Relaxed structures from a DFT study of the aqueous cleavage of the Si-C bond of SiF3-CH2SiH3 (a cluster model of SiC or SiCO) by OH⁻; 3 further explicit waters

They can include metastable forms and fragments. Learned potentials proposed many of the starting structures.

The reactants' complex (1 C, 3 F, 12 H, 4 O and 2 Si atoms, charge -1, singlet), relaxed in B3LYP-D4 in a continuum of water:
22
pbc="F F F"
F -1.894 -1.414 0.03
Si -1.732 0.121 -0.38
F -1.697 0.928 1
F -3.128 0.511 -1.057
C -0.313 0.472 -1.447
Si -0.07 2.254 -2.021
O 1.386 -1.118 1.44
O 1.191 -2.72 -0.617
O -0.666 -1.78 2.918
O 1.49 1.492 1.522
H -0.393 -0.174 -2.34
H 0.592 0.161 -0.899
H -1.171 2.644 -2.937
H -0.062 3.177 -0.861
H 1.223 2.356 -2.739
H 2.171 -1.416 1.921
H 1.269 -2.074 0.165
H 1.03 -2.158 -1.388
H 0.133 -1.527 2.339
H -1.364 -2.002 2.286
H 0.571 1.789 1.581
H 1.434 0.476 1.485

The products' complex (1 C, 3 F, 12 H, 4 O and 2 Si atoms, charge -1, singlet), relaxed in B3LYP-D4 in a continuum of water:
22
pbc="F F F"
F -2.068 1.336 0.666
Si -0.949 2.012 -0.444
F -1.927 3.324 -0.591
F 0.14 2.708 -1.533
C 0.11 -1.508 1.523
Si -0.975 -2.631 0.5
O -1.164 0.73 -1.502
O 2.65 0.89 -0.04
O 0.251 2.029 0.729
O 1.296 -0.571 -2.056
H 0.811 -2.1 2.132
H 0.694 -0.84 0.873
H -0.169 -3.447 -0.446
H -1.962 -1.855 -0.3
H -1.745 -3.566 1.365
H -1.781 0.058 -1.177
H 3.214 1.587 -0.406
H -0.027 1.645 1.574
H 1.835 1.356 0.263
H 1.85 -0.11 -1.389
H -0.499 -0.887 2.199
H 0.414 -0.159 -1.94

An intermediate (1 C, 3 F, 12 H, 4 O and 2 Si atoms, charge -1, singlet), relaxed in B3LYP-D4 in a continuum of water:
22
pbc="F F F"
F 3.1 -0.299 -1.572
Si 1.642 -0.665 -0.889
F 1.977 -2.34 -1.163
F 1.457 1.022 -0.515
C 0.115 -0.7 -1.966
Si -1.412 -1.342 -1.1
O -1.838 1.739 1.952
O 0.451 0.484 2.776
O -0.747 2.683 -0.456
O 1.588 -0.955 0.774
H -0.119 0.305 -2.353
H 0.29 -1.365 -2.827
H -1.781 -0.503 0.069
H -2.58 -1.362 -2.022
H -1.205 -2.731 -0.61
H -1.026 1.264 2.263
H 0.88 -0.009 2.031
H 1.106 1.142 3.052
H 0.032 2.096 -0.525
H -1.184 2.392 0.376
H 1.705 -1.887 1.01
H -2.45 1.032 1.695
